Relaxed point defects in GaIn4Te5 (Cmcm)

Each is one defect in a periodic cell, named by the atoms that it adds and removes. Nearby atoms may have rearranged, and its site needn't be the most stable one. Unless it was free, the lattice is the bulk crystal's, which may come from another functional.

One Te vacancy (Ga8In32Te39, charge -1, atomic moments summing to 0.5 μB), relaxed in r2SCAN+rVV10:
79
Lattice="10.6623 -3.6913 0 0 -14.765 0 0 -7.3825 -17.7251" pbc="T T T"
Te 6.634 -20.832 -16.052
Te 6.4 -13.431 -16.1
Te 4.32 -9.811 -16.095
Te 3.978 -17.128 -16.038
Te 2.091 -20.818 -15.904
Te 8.557 -17.116 -15.92
Te 0.045 -9.982 -15.934
Te 8.88 -24.329 -15.847
Te 1.856 -13.69 -15.824
In 9.003 -19.723 -14.771
In 1.313 -16.595 -14.755
In 4.401 -19.609 -14.737
In 6.236 -15.931 -14.716
In 4.137 -12.343 -14.745
In 8.595 -12.202 -14.713
In 2.181 -8.602 -14.66
In 6.479 -8.561 -14.689
Ga 10.606 -16.002 -14.577
Ga 0.276 -19.376 -14.469
In 2.008 -16.094 -12.07
Ga 10.619 -15.997 -12.093
In 8.612 -19.747 -11.974
Ga 0.05 -19.618 -11.959
In 4.287 -19.637 -11.953
In 4.208 -12.288 -11.964
In 8.527 -12.285 -11.95
In 6.36 -15.968 -11.942
In 2.15 -8.609 -11.901
In 6.421 -8.583 -11.911
Te 1.945 -13.524 -10.753
Te 8.634 -17.158 -10.706
Te 10.654 -13.688 -10.688
Te 8.689 -9.77 -10.645
Te 2.058 -6.075 -10.624
Te 10.643 -21.069 -10.468
Te 6.411 -20.866 -10.524
Te 4.21 -17.162 -10.546
Te 6.37 -13.483 -10.54
Te 4.291 -9.837 -10.499
Te 6.375 -16.035 -7.262
Te 4.287 -12.344 -7.246
Te 6.378 -8.644 -7.236
Te 4.29 -4.96 -7.233
Te 1.991 -16.073 -7.056
Te 8.673 -12.376 -7.071
Te 0.005 -12.156 -7.07
Te 1.995 -8.692 -7.074
Te 8.669 -19.764 -7.046
Te 0 -4.782 -7.035
In 4.262 -17.261 -5.806
In 8.516 -17.209 -5.808
In 6.414 -13.581 -5.817
In 2.151 -13.524 -5.797
In 4.257 -9.884 -5.807
In 8.509 -9.836 -5.787
In 2.153 -6.151 -5.79
In 6.406 -6.191 -5.786
Ga 0.003 -9.844 -5.691
Ga 0.003 -2.461 -5.663
Ga 0.007 -9.837 -3.212
Ga 0.006 -2.46 -3.18
In 4.266 -17.261 -3.024
In 8.525 -17.205 -3.047
In 6.422 -13.573 -3.034
In 2.16 -13.517 -3.035
In 4.255 -9.884 -3.024
In 8.512 -9.826 -3.027
In 6.408 -6.189 -3.005
In 2.142 -6.143 -3.031
Te 1.992 -16.069 -1.782
Te 8.696 -12.385 -1.787
Te 0.008 -12.125 -1.792
Te 1.976 -8.698 -1.786
Te 10.66 -8.45 -1.78
Te 8.687 -4.987 -1.78
Te 6.39 -16.029 -1.592
Te 4.302 -12.347 -1.588
Te 6.365 -8.653 -1.577
Te 4.273 -4.958 -1.586

One interstitial In atom (Ga8In33Te40, charge +1), relaxed in r2SCAN+rVV10:
81
Lattice="10.6623 -3.6913 0 0 -14.765 0 0 -7.3825 -17.7251" pbc="T T T"
In 10.631 -18.473 -17.717
Te 6.376 -20.888 -16.086
Te 4.251 -17.205 -16.1
Te 6.364 -13.506 -16.084
Te 4.281 -9.802 -16.109
Te 1.963 -20.865 -15.903
Te 10.653 -13.715 -15.909
Te 8.671 -9.795 -15.903
Te 10.633 -21.102 -15.807
Te 8.572 -17.129 -15.734
Te 2.042 -13.44 -15.749
In 4.235 -19.671 -14.662
In 6.403 -8.592 -14.658
In 8.455 -19.741 -14.55
In 2.159 -16.057 -14.573
In 6.252 -15.905 -14.57
In 8.512 -12.342 -14.637
In 4.348 -12.193 -14.584
In 2.137 -8.649 -14.645
Ga 10.647 -23.475 -14.456
Ga 10.639 -15.962 -14.447
Ga 10.649 -23.425 -11.978
Ga 10.646 -15.989 -11.976
In 4.23 -19.667 -11.883
In 8.504 -12.337 -11.879
In 2.132 -8.64 -11.887
In 6.402 -8.597 -11.879
In 8.502 -19.714 -11.807
In 2.138 -16.029 -11.826
In 6.364 -15.966 -11.803
In 4.248 -12.272 -11.816
Te 10.653 -21.11 -10.611
Te 8.657 -17.148 -10.601
Te 10.654 -13.685 -10.608
Te 1.968 -13.471 -10.606
Te 8.655 -9.796 -10.606
Te 1.982 -6.105 -10.607
Te 6.342 -20.904 -10.441
Te 4.261 -17.234 -10.403
Te 6.378 -13.498 -10.404
Te 4.273 -9.798 -10.433
Te 6.357 -16.068 -7.278
Te 4.24 -12.364 -7.314
Te 6.367 -8.63 -7.302
Te 4.283 -4.957 -7.262
Te 8.656 -19.758 -7.101
Te 1.98 -16.071 -7.097
Te 10.637 -15.863 -7.104
Te 8.659 -12.395 -7.1
Te 1.969 -8.703 -7.108
Te 10.639 -8.449 -7.092
In 6.37 -13.588 -5.905
In 4.255 -9.897 -5.909
In 8.491 -9.837 -5.88
In 2.13 -6.146 -5.884
In 4.233 -17.265 -5.825
In 8.5 -17.22 -5.825
In 2.12 -13.528 -5.831
In 6.403 -6.19 -5.834
Ga 10.649 -13.561 -5.732
Ga 10.647 -6.135 -5.723
Ga 10.653 -13.586 -3.261
Ga 10.646 -6.084 -3.244
In 8.495 -17.214 -3.067
In 6.268 -13.669 -3.138
In 2.118 -13.529 -3.072
In 4.364 -9.957 -3.141
In 8.468 -9.813 -3.134
In 6.401 -6.192 -3.056
In 2.176 -6.122 -3.142
In 4.228 -17.275 -3.047
Te 8.578 -12.432 -1.961
Te 2.053 -8.732 -1.96
Te 10.654 -8.458 -1.89
Te 1.961 -16.073 -1.799
Te 10.642 -15.839 -1.806
Te 8.665 -4.999 -1.803
Te 6.35 -16.055 -1.606
Te 4.262 -12.358 -1.626
Te 6.373 -8.659 -1.616
Te 4.264 -4.977 -1.621

One interstitial In atom (Ga8In33Te40, charge +3), relaxed in r2SCAN+rVV10:
81
Lattice="10.6623 -3.6913 0 0 -14.765 0 0 -7.3825 -17.7251" pbc="T T T"
Te 4.294 -17.204 -16.14
Te 6.372 -13.505 -16.122
Te 4.301 -9.761 -16.11
Te 6.435 -20.891 -15.92
Te 1.915 -20.843 -15.919
Te 8.691 -17.168 -15.948
Te 2.001 -13.432 -15.949
Te 0.021 -10.011 -15.932
Te 10.62 -21.065 -15.665
Te 8.634 -9.726 -15.699
In 4.136 -19.609 -14.652
In 6.424 -15.974 -14.689
In 2.268 -15.915 -14.657
In 4.267 -12.235 -14.684
In 8.518 -12.441 -14.648
In 2.138 -8.631 -14.638
In 8.491 -19.567 -14.462
Ga 0 -12.315 -14.529
In 6.293 -8.598 -14.482
Ga 0.039 -19.734 -14.353
Ga 10.659 -15.995 -12.043
Ga 0.023 -19.697 -11.882
In 4.252 -19.671 -11.856
In 2.121 -16.011 -11.884
In 6.421 -15.961 -11.912
In 8.532 -12.299 -11.879
In 4.239 -12.242 -11.908
In 2.155 -8.612 -11.877
In 8.529 -19.657 -11.72
In 6.388 -8.586 -11.722
Te 1.985 -13.461 -10.666
Te 0.009 -9.997 -10.659
Te 0.033 -17.369 -10.565
Te 8.68 -17.08 -10.584
Te 8.682 -9.791 -10.571
Te 2.021 -6.091 -10.557
Te 4.286 -17.183 -10.497
Te 6.365 -13.488 -10.507
Te 6.356 -20.854 -10.386
Te 4.244 -9.831 -10.398
Te 6.338 -16.055 -7.357
Te 4.239 -12.336 -7.315
Te 8.686 -12.36 -7.156
Te 2.025 -8.664 -7.167
Te 6.37 -8.653 -7.248
Te 4.286 -4.957 -7.218
Te 8.683 -19.834 -7.146
Te 1.99 -16.082 -7.063
Te 0.018 -12.159 -7.149
Te 0.011 -4.775 -7.05
In 8.509 -17.257 -6.014
In 6.402 -13.573 -6
In 2.127 -13.52 -5.858
In 4.237 -9.889 -5.852
In 8.517 -9.85 -5.856
In 4.274 -17.247 -5.844
Ga 0.036 -9.824 -5.841
In 2.146 -6.168 -5.813
In 6.424 -6.193 -5.82
Ga 10.66 -6.152 -5.682
Ga 0.078 -9.792 -3.373
In 8.486 -17.345 -3.269
In 6.345 -13.56 -3.238
Ga 10.654 -6.147 -3.197
In 4.17 -17.335 -3.053
In 2.279 -13.601 -3.084
In 4.252 -9.885 -3.071
In 8.502 -9.707 -3.085
In 2.124 -6.167 -3.057
In 6.416 -6.18 -3.044
Te 10.627 -15.853 -2.085
Te 8.668 -12.416 -2.023
Te 1.981 -16.079 -1.766
Te 6.454 -16.018 -1.773
Te 1.961 -8.73 -1.805
Te 8.683 -4.979 -1.783
Te -0.001 -4.756 -1.791
Te 4.345 -12.359 -1.619
Te 6.351 -8.647 -1.61
Te 4.271 -4.988 -1.603
In 8.677 -14.769 -0.004

One interstitial In atom (Ga8In33Te40, charge -1), loosely relaxed in r2SCAN+rVV10:
81
Lattice="10.6623 -3.6913 0 0 -14.765 0 0 -7.3825 -17.7251" pbc="T T T"
Te 4.201 -16.929 -16.332
Te 0.104 -10.119 -16.16
Te 6.276 -20.834 -16.139
Te 6.397 -13.456 -16.085
Te 1.867 -13.521 -16.04
Te 4.376 -9.762 -15.976
Te 10.59 -21.106 -15.905
Te 1.95 -20.805 -15.901
Te 8.618 -17.161 -15.928
Te 8.631 -9.788 -15.912
In 4.19 -19.326 -14.851
In 8.761 -12.414 -14.802
In 8.408 -19.736 -14.696
In 2.072 -16.009 -14.698
In 6.34 -15.945 -14.737
In 4.109 -12.349 -14.733
In 2.065 -8.657 -14.705
Ga 10.638 -15.994 -14.592
Ga 10.574 -23.421 -14.525
In 4.965 -22.215 -13.862
In 6.546 -10.357 -13.851
Ga 0.009 -12.245 -12.099
Ga 10.645 -23.393 -12.044
In 4.265 -19.655 -12.046
In 6.343 -15.985 -11.961
In 8.535 -12.31 -12.02
In 4.263 -12.225 -11.953
In 8.496 -19.671 -11.945
In 2.137 -15.986 -11.94
In 2.141 -8.613 -11.937
In 6.573 -8.475 -11.656
Te 10.642 -21.054 -10.705
Te 8.669 -17.103 -10.744
Te 10.66 -13.686 -10.651
Te 1.953 -13.444 -10.694
Te 2.034 -6.04 -10.723
Te 6.391 -13.503 -10.576
Te 4.249 -17.176 -10.495
Te 8.815 -9.87 -10.524
Te 4.256 -9.798 -10.461
Te 6.375 -20.675 -10.367
Te 6.366 -16.008 -7.29
Te 4.279 -12.328 -7.277
Te 6.36 -8.615 -7.283
Te 4.26 -4.934 -7.25
Te 8.676 -19.728 -7.092
Te 1.979 -16.05 -7.104
Te 10.644 -15.816 -7.103
Te 8.654 -12.368 -7.119
Te 1.966 -8.655 -7.114
Te 10.652 -8.422 -7.093
In 4.231 -9.853 -5.867
In 8.506 -9.819 -5.869
In 4.248 -17.225 -5.839
In 8.502 -17.18 -5.834
In 6.402 -13.555 -5.839
In 2.127 -13.501 -5.849
In 6.406 -6.154 -5.845
In 2.121 -6.121 -5.827
Ga 10.648 -13.505 -5.719
Ga 10.66 -6.119 -5.697
Ga 10.637 -13.513 -3.236
Ga 10.656 -6.116 -3.217
In 4.256 -17.225 -3.06
In 8.497 -17.181 -3.076
In 6.404 -13.557 -3.06
In 2.125 -13.497 -3.094
In 4.239 -9.846 -3.09
In 8.499 -9.823 -3.116
In 2.144 -6.117 -3.076
In 6.405 -6.148 -3.068
Te 10.636 -8.443 -1.865
Te 1.98 -16.041 -1.816
Te 10.646 -15.811 -1.831
Te 8.667 -12.352 -1.818
Te 1.96 -8.672 -1.841
Te 8.67 -4.964 -1.814
Te 4.263 -12.311 -1.661
Te 6.377 -8.623 -1.669
Te 6.37 -16.007 -1.61
Te 4.276 -4.926 -1.627

One interstitial In atom (Ga8In33Te40, charge -3), loosely relaxed in r2SCAN+rVV10:
81
Lattice="10.6623 -3.6913 0 0 -14.765 0 0 -7.3825 -17.7251" pbc="T T T"
In 6.382 -10.528 -17.611
Te 3.408 -10.188 -16.708
Te 6.366 -21.157 -16.047
Te 4.266 -17.295 -16.024
Te 6.293 -13.523 -16.025
Te 1.875 -13.647 -15.891
Te 10.636 -21.194 -15.819
Te 2.032 -20.874 -15.823
Te 8.584 -17.299 -15.84
Te 10.462 -13.749 -15.778
Te 8.855 -9.809 -15.774
In 4.104 -12.15 -14.791
In 6.087 -9.148 -14.697
In 2.113 -8.721 -14.707
In 8.415 -19.907 -14.596
In 4.37 -19.801 -14.63
In 2.098 -16.126 -14.601
In 6.354 -16.016 -14.624
Ga 10.593 -16.111 -14.519
In 8.4 -12.313 -14.544
Ga 0.1 -19.747 -14.346
Ga 0.016 -12.346 -12.053
In 4.271 -12.148 -11.992
In 6.674 -8.397 -11.979
In 2.146 -16.02 -11.866
In 6.416 -15.992 -11.86
In 2.277 -8.681 -11.936
Ga 0.056 -4.971 -11.875
In 8.503 -19.759 -11.831
In 4.353 -19.721 -11.846
In 8.534 -12.25 -11.805
Te 2.045 -13.435 -10.679
Te 0.063 -10.016 -10.708
Te 0.032 -17.381 -10.557
Te 8.71 -17.165 -10.637
Te 2.088 -6.157 -10.602
Te 4.273 -17.226 -10.46
Te 6.328 -13.491 -10.516
Te 4.437 -9.759 -10.495
Te 8.771 -9.791 -10.44
Te 6.422 -20.803 -10.244
Te 6.425 -16.218 -7.523
Te 4.377 -12.343 -7.281
Te 4.267 -5.019 -7.218
Te 8.74 -19.776 -7.111
Te 2.008 -16.029 -7.086
Te 8.677 -12.391 -7.052
Te 0.015 -12.087 -7.063
Te 6.401 -8.683 -7.143
Te 2.047 -8.724 -7.026
Te 10.658 -8.486 -7.041
In 4.318 -17.247 -5.938
In 8.522 -17.207 -5.902
In 2.215 -13.44 -5.882
In 2.119 -6.184 -5.802
In 6.472 -6.175 -5.846
In 6.431 -13.917 -5.719
In 4.331 -9.99 -5.682
In 8.498 -9.925 -5.686
Ga 0.005 -9.77 -5.654
Ga 0.039 -2.476 -5.707
In 6.395 -12.009 -3.637
In 4.317 -17.074 -3.169
In 8.468 -17.028 -3.151
Ga 10.602 -13.39 -3.159
Ga 0.029 -2.335 -3.232
In 2.227 -13.301 -3.136
In 6.511 -6.133 -3.085
In 2.074 -6.053 -3.049
In 4.13 -9.725 -2.906
In 8.675 -9.714 -2.927
Te 2.026 -15.877 -1.952
Te 10.654 -15.754 -1.871
Te 6.362 -15.642 -1.897
Te 4.342 -4.858 -1.785
Te 8.708 -4.823 -1.833
Te 8.667 -12.281 -1.707
Te 1.882 -8.525 -1.67
Te 0.097 -4.541 -1.69
Te 6.411 -8.546 -1.603
Te 4.252 -12.221 -1.535

One interstitial In atom (Ga8In33Te40, charge +2, atomic moments summing to 0.6 μB), relaxed in r2SCAN+rVV10:
81
Lattice="10.6623 -3.6913 0 0 -14.765 0 0 -7.3825 -17.7251" pbc="T T T"
Te 4.29 -17.204 -16.123
Te 6.377 -13.506 -16.107
Te 4.29 -9.775 -16.102
Te 6.377 -20.876 -15.95
Te 1.937 -20.839 -15.913
Te 8.687 -17.161 -15.941
Te 1.994 -13.443 -15.946
Te 0.013 -10.01 -15.915
Te 0.011 -17.361 -15.679
Te 8.649 -9.783 -15.716
In 6.417 -15.977 -14.681
In 4.258 -12.247 -14.684
In 4.143 -19.605 -14.614
In 2.279 -15.914 -14.615
In 8.514 -12.452 -14.601
In 2.138 -8.625 -14.635
In 8.488 -19.602 -14.518
Ga 0.002 -12.317 -14.523
In 6.323 -8.6 -14.527
Ga 0.035 -19.732 -14.38
Ga 0 -12.306 -12.038
Ga 0.018 -19.706 -11.913
In 2.144 -16.003 -11.855
In 6.412 -15.966 -11.901
In 4.24 -12.255 -11.907
In 2.148 -8.613 -11.875
In 4.234 -19.655 -11.831
In 8.519 -19.666 -11.776
In 8.525 -12.321 -11.843
In 6.391 -8.581 -11.767
Te 0.018 -17.373 -10.595
Te 8.679 -17.101 -10.601
Te 1.984 -13.45 -10.642
Te 0.017 -10.008 -10.636
Te 8.674 -9.786 -10.579
Te 2.001 -6.097 -10.553
Te 6.354 -13.501 -10.479
Te 6.362 -20.859 -10.403
Te 4.294 -17.182 -10.449
Te 4.255 -9.831 -10.421
Te 6.356 -16.047 -7.332
Te 4.264 -12.328 -7.314
Te 6.361 -8.643 -7.271
Te 2.019 -8.67 -7.158
Te 4.282 -4.968 -7.241
Te 8.679 -19.814 -7.133
Te 1.98 -16.084 -7.104
Te 8.683 -12.363 -7.143
Te 0.011 -12.158 -7.127
Te 0.022 -4.765 -7.08
In 8.511 -17.249 -5.959
In 6.406 -13.571 -5.954
In 4.255 -17.255 -5.869
In 2.147 -13.531 -5.885
In 4.243 -9.883 -5.852
In 8.52 -9.826 -5.886
Ga 0.033 -9.824 -5.811
In 2.143 -6.164 -5.819
In 6.418 -6.192 -5.827
Ga 0.001 -2.46 -5.694
Ga 0.064 -9.797 -3.346
In 8.492 -17.31 -3.215
In 6.364 -13.56 -3.19
Ga 10.66 -6.143 -3.208
In 4.168 -17.327 -3.09
In 2.286 -13.607 -3.124
In 4.253 -9.88 -3.072
In 8.502 -9.698 -3.128
In 2.129 -6.16 -3.063
In 6.409 -6.179 -3.05
Te 0.016 -12.173 -2.059
Te 8.678 -12.362 -2.004
Te 1.982 -16.077 -1.782
Te 6.392 -16.04 -1.752
Te 1.969 -8.718 -1.809
Te 10.658 -8.444 -1.809
Te 8.683 -4.987 -1.795
Te 4.324 -12.352 -1.626
Te 6.363 -8.647 -1.62
Te 4.27 -4.974 -1.613
In 8.667 -14.768 -0.001

One interstitial Ga atom (Ga9In32Te40, charge +1), relaxed in r2SCAN+rVV10:
81
Lattice="10.6623 -3.6913 0 0 -14.765 0 0 -7.3825 -17.7251" pbc="T T T"
Ga 10.66 -18.505 -17.717
Te 6.376 -20.879 -16.11
Te 4.272 -17.195 -16.126
Te 6.383 -13.491 -16.114
Te 4.285 -9.796 -16.132
Te 10.652 -21.056 -15.893
Te 1.978 -20.846 -15.937
Te 8.626 -17.137 -15.86
Te 2.028 -13.451 -15.866
Te 0.004 -10.007 -15.932
Te 8.677 -9.769 -15.944
In 4.243 -19.655 -14.682
In 8.528 -12.315 -14.669
In 2.147 -8.629 -14.669
In 6.408 -8.582 -14.685
In 8.476 -19.716 -14.617
In 2.168 -16.033 -14.626
In 6.321 -15.918 -14.641
In 4.324 -12.212 -14.644
Ga 10.656 -23.44 -14.516
Ga 10.66 -15.978 -14.515
Ga 10.66 -23.386 -12.031
Ga 10.657 -15.993 -12.035
In 4.248 -19.65 -11.905
In 8.514 -19.695 -11.869
In 2.153 -16.006 -11.875
In 6.4 -15.958 -11.866
In 4.251 -12.264 -11.868
In 8.521 -12.311 -11.911
In 2.148 -8.622 -11.912
In 6.408 -8.58 -11.908
Te 0.005 -17.389 -10.654
Te 0.005 -9.995 -10.658
Te 8.675 -17.141 -10.638
Te 1.979 -13.454 -10.642
Te 8.671 -9.767 -10.648
Te 1.986 -6.077 -10.649
Te 6.368 -20.886 -10.47
Te 6.388 -13.489 -10.459
Te 4.286 -9.797 -10.465
Te 4.286 -17.202 -10.449
Te 6.378 -16.05 -7.258
Te 4.274 -12.357 -7.266
Te 6.379 -8.642 -7.267
Te 4.293 -4.959 -7.247
Te 8.679 -19.767 -7.068
Te 1.99 -16.079 -7.071
Te 10.66 -15.852 -7.07
Te 8.684 -12.388 -7.078
Te 1.99 -8.7 -7.084
Te 10.659 -8.456 -7.073
In 6.411 -13.581 -5.857
In 4.262 -9.889 -5.859
In 4.256 -17.263 -5.814
In 8.518 -17.22 -5.809
In 2.141 -13.533 -5.812
In 8.515 -9.835 -5.843
In 6.415 -6.192 -5.816
In 2.145 -6.147 -5.846
Ga 0.008 -9.856 -5.695
Ga 0.004 -2.463 -5.684
Ga 0.009 -9.876 -3.218
Ga 0.004 -2.419 -3.198
In 8.518 -17.218 -3.051
In 6.332 -13.639 -3.081
In 2.132 -13.533 -3.055
In 4.346 -9.933 -3.084
In 8.502 -9.808 -3.092
In 2.176 -6.122 -3.096
In 4.255 -17.263 -3.036
In 6.418 -6.189 -3.04
Te 8.637 -12.398 -1.869
Te 2.037 -8.709 -1.869
Te 1.986 -16.077 -1.779
Te 10.66 -15.838 -1.789
Te 8.682 -4.999 -1.781
Te 0.008 -4.782 -1.814
Te 6.379 -16.051 -1.588
Te 4.277 -12.358 -1.607
Te 6.39 -8.652 -1.599
Te 4.285 -4.965 -1.611

One interstitial Ga atom (Ga9In32Te40, charge +3), relaxed in r2SCAN+rVV10:
81
Lattice="10.6623 -3.6913 0 0 -14.765 0 0 -7.3825 -17.7251" pbc="T T T"
Te 4.283 -17.197 -16.121
Te 6.372 -13.501 -16.109
Te 4.283 -9.782 -16.1
Te 6.429 -20.903 -15.968
Te 1.925 -20.857 -15.911
Te 8.682 -17.159 -15.935
Te 1.987 -13.438 -15.925
Te 0.008 -10.012 -15.918
Te 8.636 -9.749 -15.764
Te 10.606 -21.083 -15.745
In 4.168 -19.633 -14.676
In 2.209 -15.951 -14.669
In 6.415 -15.969 -14.683
In 4.259 -12.25 -14.676
In 8.513 -12.412 -14.638
In 2.132 -8.641 -14.634
In 8.494 -19.603 -14.518
Ga 10.653 -16.002 -14.516
In 6.323 -8.608 -14.536
Ga 0.011 -19.733 -14.402
Ga 10.653 -15.989 -12.029
Ga 0.006 -19.703 -11.923
In 4.251 -19.669 -11.88
In 2.113 -16.012 -11.889
In 6.419 -15.959 -11.908
In 4.244 -12.254 -11.899
In 8.528 -12.306 -11.869
In 2.144 -8.623 -11.873
In 8.524 -19.665 -11.768
In 6.394 -8.592 -11.769
Te 1.983 -13.466 -10.663
Te 0.016 -17.379 -10.59
Te 8.674 -17.102 -10.595
Te 0.001 -9.998 -10.632
Te 8.676 -9.787 -10.58
Te 2.012 -6.087 -10.59
Te 4.282 -17.188 -10.503
Te 6.367 -13.496 -10.485
Te 6.357 -20.864 -10.419
Te 4.257 -9.83 -10.413
Te 6.353 -16.043 -7.33
Te 4.251 -12.34 -7.283
Te 6.375 -8.65 -7.267
Te 4.293 -4.953 -7.228
Te 8.683 -19.815 -7.134
Te 1.998 -16.077 -7.059
Te 8.682 -12.36 -7.142
Te 0.006 -12.157 -7.126
Te 2.017 -8.672 -7.15
Te 0.011 -4.777 -7.077
In 8.509 -17.255 -5.963
In 6.416 -13.571 -5.946
In 4.251 -9.877 -5.851
In 8.519 -9.839 -5.858
In 4.279 -17.251 -5.84
In 2.121 -13.518 -5.844
Ga 0.024 -9.823 -5.809
In 2.146 -6.161 -5.827
In 6.427 -6.199 -5.826
Ga 0.003 -2.471 -5.697
Ga 0.057 -9.789 -3.331
In 8.503 -17.307 -3.209
In 6.383 -13.552 -3.178
Ga 10.66 -6.149 -3.21
In 2.237 -13.57 -3.064
In 4.27 -9.869 -3.072
In 8.512 -9.732 -3.087
In 2.135 -6.151 -3.068
In 4.221 -17.299 -3.046
In 6.423 -6.184 -3.049
Te 10.628 -15.829 -2.008
Te 8.683 -12.393 -1.955
Te 1.989 -16.081 -1.793
Te 1.982 -8.713 -1.82
Te 8.69 -4.988 -1.795
Te 0.007 -4.753 -1.805
Te 6.461 -16.007 -1.717
Te 4.333 -12.343 -1.63
Te 6.371 -8.643 -1.611
Te 4.282 -4.975 -1.62
Ga 8.657 -14.773 -0.006

One interstitial Ga atom (Ga9In32Te40, charge -1), loosely relaxed in r2SCAN+rVV10:
81
Lattice="10.6623 -3.6913 0 0 -14.765 0 0 -7.3825 -17.7251" pbc="T T T"
Te 4.233 -9.806 -16.162
Te 2.048 -20.904 -16.109
Te 6.402 -20.874 -16.072
Te 0.013 -17.312 -16.051
Te 4.289 -17.188 -16.108
Te 6.361 -13.51 -16.117
Te 8.622 -9.795 -16.096
Te 8.669 -17.191 -15.932
Te 1.979 -13.461 -15.914
Te 0.008 -10.02 -15.892
Ga 0.022 -19.715 -14.728
In 4.207 -19.676 -14.723
In 2.13 -16.021 -14.681
In 6.43 -15.969 -14.691
In 8.54 -12.272 -14.709
In 4.252 -12.235 -14.71
In 6.404 -8.629 -14.737
In 8.549 -19.788 -14.574
In 2.113 -8.586 -14.616
Ga 10.622 -16.028 -14.533
Ga 9.29 -22.317 -12.8
Ga 0.118 -6.661 -12.784
Ga 10.64 -15.983 -12.054
In 4.159 -19.692 -11.95
In 8.451 -12.356 -11.958
In 6.376 -8.629 -11.961
In 2.072 -16.026 -11.925
In 6.374 -15.944 -11.916
In 4.241 -12.261 -11.931
In 8.499 -19.492 -11.81
In 2.325 -8.683 -11.847
Te 8.726 -9.757 -10.79
Te 10.6 -21.05 -10.678
Te 1.97 -13.456 -10.687
Te 0.015 -9.97 -10.725
Te 1.959 -6.123 -10.684
Te 6.337 -20.881 -10.563
Te 4.249 -17.214 -10.529
Te 8.648 -16.98 -10.547
Te 6.318 -13.508 -10.461
Te 4.38 -9.896 -10.362
Te 6.349 -15.987 -7.264
Te 6.372 -8.593 -7.269
Te 4.271 -4.918 -7.267
Te 4.266 -12.305 -7.236
Te 8.657 -19.708 -7.089
Te 1.965 -16.023 -7.102
Te 10.649 -15.784 -7.062
Te 8.672 -12.326 -7.099
Te 1.976 -8.643 -7.097
Te 10.644 -8.406 -7.094
In 4.226 -17.219 -5.837
In 8.494 -17.163 -5.826
In 2.124 -13.489 -5.813
In 6.412 -13.524 -5.837
In 4.246 -9.822 -5.836
In 8.507 -9.782 -5.83
In 2.125 -6.094 -5.837
In 6.398 -6.137 -5.829
Ga 10.655 -13.469 -5.688
Ga 10.647 -6.102 -5.702
Ga 10.653 -13.473 -3.21
Ga 10.647 -6.096 -3.223
In 4.235 -17.208 -3.063
In 8.49 -17.161 -3.071
In 2.133 -13.48 -3.062
In 6.404 -13.516 -3.066
In 4.247 -9.817 -3.061
In 8.503 -9.779 -3.075
In 2.13 -6.09 -3.083
In 6.398 -6.139 -3.055
Te 1.964 -16.029 -1.811
Te 10.643 -15.784 -1.829
Te 8.666 -12.324 -1.81
Te 1.976 -8.634 -1.81
Te 10.648 -8.4 -1.829
Te 8.667 -4.944 -1.813
Te 6.353 -15.972 -1.632
Te 4.275 -12.286 -1.638
Te 6.371 -8.598 -1.622
Te 4.266 -4.91 -1.636

One interstitial Ga atom (Ga9In32Te40, charge -3), loosely relaxed in r2SCAN+rVV10:
81
Lattice="10.6623 -3.6913 0 0 -14.765 0 0 -7.3825 -17.7251" pbc="T T T"
Te 7.065 -20.964 -16.653
Te 4.357 -9.829 -16.085
Te 1.991 -20.946 -15.993
Te 4.488 -17.53 -16.002
Te 6.443 -13.657 -16.033
Te 2.081 -13.631 -15.866
Te 0.066 -10.12 -15.878
Te 8.753 -9.865 -15.861
Te 8.784 -17.241 -15.817
Te 0.254 -17.531 -15.493
In 6.496 -23.134 -14.824
In 4.327 -12.324 -14.684
In 2.184 -8.653 -14.678
In 4.587 -20.315 -14.637
In 8.573 -19.826 -14.571
In 6.456 -16.136 -14.561
In 8.576 -12.411 -14.642
In 2.533 -16.182 -14.516
Ga 0.121 -12.416 -14.487
Ga 0.133 -19.953 -14.388
In 3.945 -19.37 -11.969
Ga 0.043 -12.342 -12.018
In 6.438 -8.405 -12.02
In 4.298 -12.303 -11.906
In 8.546 -12.326 -11.887
In 2.172 -8.579 -11.914
Ga 0.059 -5.096 -11.922
In 8.444 -19.747 -11.824
In 2.299 -16.021 -11.776
In 6.385 -16.03 -11.766
Te 0.041 -17.43 -10.719
Te 0.048 -10.019 -10.661
Te 8.737 -17.183 -10.605
Te 2.026 -13.435 -10.601
Te 4.372 -9.786 -10.593
Te 8.593 -9.76 -10.647
Te 6.223 -20.789 -10.491
Te 6.422 -13.498 -10.436
Te 1.95 -6.184 -10.422
Te 4.326 -17.059 -10.114
Te 4.248 -12.265 -7.328
Te 6.338 -8.537 -7.296
Te 6.421 -15.969 -7.196
Te 8.81 -12.245 -7.189
Te 4.285 -4.871 -7.204
Te 0.084 -12.176 -7.06
Te 2.061 -8.607 -7.098
Te 0.073 -4.623 -7.107
Te 8.659 -19.688 -6.965
Te 1.93 -15.971 -7.006
In 8.556 -9.676 -5.947
In 4.241 -17.104 -5.768
In 6.561 -13.339 -5.778
In 4.285 -9.869 -5.833
Ga 0.073 -9.834 -5.807
In 2.148 -6.069 -5.803
In 6.375 -6.127 -5.766
In 8.572 -17.087 -5.741
In 2.356 -13.525 -5.599
Ga 10.65 -6.08 -5.598
In 4.868 -14.226 -3.736
Ga 10.566 -13.436 -3.353
In 8.454 -9.655 -3.199
Ga 10.563 -6.094 -3.115
In 4.06 -17.378 -3.004
In 8.342 -17.074 -2.986
In 4.175 -9.924 -3.048
In 6.305 -6.157 -2.984
In 2.044 -6.116 -3.045
In 1.738 -13.301 -2.873
Te 8.227 -12.401 -2.679
Te 1.865 -15.999 -1.774
Te 1.873 -8.669 -1.836
Te 10.572 -8.442 -1.76
Te 8.564 -4.918 -1.756
Te 6.126 -15.983 -1.667
Te 10.287 -15.509 -1.599
Te 4.11 -12.334 -1.594
Te 6.314 -8.657 -1.625
Te 4.152 -5.056 -1.494
Ga 9.566 -12.53 -0.166
